Relaxed point defects in TbCa3As4Au2 (R-3m)

Each is one defect in a periodic cell, named by the atoms that it adds and removes. Nearby atoms may have rearranged, and its site needn't be the most stable one. Unless it was free, the lattice is the bulk crystal's, which may come from another functional.

One Tb vacancy (As28Au14Ca21Tb6), relaxed in r2SCAN:
69
Lattice="10.8258 3.7502 0 -2.1652 -11.2505 0 -21.6516 2.5001 -14.6843" pbc="T T T"
Tb -17.59 -5.098 -14.651
Tb -13.006 2.285 -14.637
As -12.279 5.447 -14.463
As -13.221 -3.628 -14.19
As -10.945 -3.756 -13.226
As -10.92 3.81 -13.193
As -17.392 -7.548 -13.145
As -19.49 -3.737 -13.075
As -17.312 -0.029 -13.119
As -12.977 -0.022 -13.08
Ca -15.241 -6.409 -11.484
Ca -10.859 -6.232 -11.536
Ca -8.695 -2.493 -11.473
Ca -15.203 1.238 -11.486
Ca -10.871 1.247 -11.462
Ca -17.518 -2.372 -11.402
Ca -12.874 -2.395 -11.398
Au -15.185 -3.742 -9.652
Au -13.023 -7.479 -9.46
As -13.04 -4.982 -9.395
As -8.7 -4.994 -9.383
Au -10.858 -3.758 -9.4
Au -6.536 -3.747 -9.425
As -6.5 -1.236 -9.4
Au -13.02 0.014 -9.402
Au -8.684 -0.005 -9.412
As -8.707 2.518 -9.36
As -4.352 2.483 -9.371
Au -6.517 3.758 -9.405
As -15.182 -8.741 -9.3
As -10.849 -1.249 -9.289
Ca -6.522 -6.24 -7.377
Ca -8.67 -2.524 -7.357
Ca -4.334 -2.48 -7.396
Ca -6.51 1.237 -7.381
Ca -2.183 1.223 -7.36
Ca -10.821 1.253 -7.364
Ca -10.826 -6.251 -7.35
As -8.638 -7.526 -5.478
As -6.489 -3.755 -5.513
As -4.31 -7.526 -5.418
As -2.156 -3.731 -5.382
As -4.311 -0.035 -5.387
As -0.005 -0.035 -5.35
As 2.16 3.753 -5.424
Au -6.483 -8.784 -5.324
Au -4.317 -5.019 -5.342
Au 0.011 -4.992 -5.277
Au -6.513 -1.245 -5.318
Au 0.024 2.476 -5.278
Au -8.635 -5.024 -5.233
Au -2.164 -1.262 -5.081
Ca -4.509 -2.611 -3.379
Ca -2.119 -6.178 -3.277
Ca 4.424 -2.604 -3.279
Ca -2.132 1.346 -3.286
Ca 2.213 -6.251 -3.243
Ca 0.152 -2.519 -3.221
Ca 2.183 1.151 -3.214
As -2.135 -8.74 -1.651
As 2.317 -1.367 -1.745
As 6.559 -1.223 -1.683
As 4.344 2.48 -1.664
As 0.009 -4.963 -1.645
As 4.486 -5.159 -1.502
Tb 0.052 -7.396 -0.065
Tb 2.25 -3.729 -0.122
Tb 6.514 -3.56 -0.097
Tb 4.312 -0.086 -0.129
